Relaxed crystal structures

MgRhIn2 (Fm-3m), relaxed in r2SCAN+rVV10:
{"group": "Fm-3m", "cell": {"a": 6.6}, "sites": [["In", "8c", 0.25, 0.25, 0.25], ["Rh", "4a", 0, 0, 0], ["Mg", "4b", 0.5, 0.5, 0.5]]}

LiPdIn2 (Fm-3m), relaxed in r2SCAN+rVV10:
{"group": "Fm-3m", "cell": {"a": 6.519}, "sites": [["In", "8c", 0.25, 0.25, 0.25], ["Pd", "4a", 0, 0, 0], ["Li", "4b", 0.5, 0.5, 0.5]]}

RhIn2Sn (P42/mnm), relaxed in r2SCAN+rVV10:
{"group": "P4_2/mnm", "cell": {"a": 6.986, "c": 7.278}, "sites": [["Rh", "4f", 0.3418, 0.3418, 0], ["Sn", "4c", 0, 0.5, 0], ["In", "8j", 0.1528, 0.1528, 0.2604]]}

Rh4In12H (Cmmm), no spin, relaxed in r2SCAN+rVV10:
{"group": "Cmmm", "cell": {"a": 9.949, "b": 9.973, "c": 7.234}, "sites": [["Rh", "4g", 0.1643, 0, 0], ["Rh", "4j", 0, 0.3456, 0.5], ["In", "4e", 0.25, 0.25, 0], ["In", "4f", 0.25, 0.25, 0.5], ["In", "8n", 0, 0.1502, 0.2526], ["In", "8o", 0.3502, 0, 0.26], ["H", "2a", 0, 0, 0]]}

RhIn2Ga (P42/mnm), relaxed in r2SCAN+rVV10:
{"group": "P4_2/mnm", "cell": {"a": 6.657, "c": 7.395}, "sites": [["Rh", "4f", 0.3379, 0.3379, 0], ["Ga", "4c", 0, 0.5, 0], ["In", "8j", 0.1592, 0.1592, 0.2673]]}

PdPtIn2 (Fm-3m), relaxed in r2SCAN+rVV10:
{"group": "Fm-3m", "cell": {"a": 6.518}, "sites": [["In", "8c", 0.25, 0.25, 0.25], ["Pd", "4a", 0, 0, 0], ["Pt", "4b", 0.5, 0.5, 0.5]]}

NaPdIn2 (Fm-3m), relaxed in r2SCAN:
{"group": "Fm-3m", "cell": {"a": 6.799}, "sites": [["In", "8c", 0.25, 0.25, 0.25], ["Pd", "4a", 0, 0, 0], ["Na", "4b", 0.5, 0.5, 0.5]]}
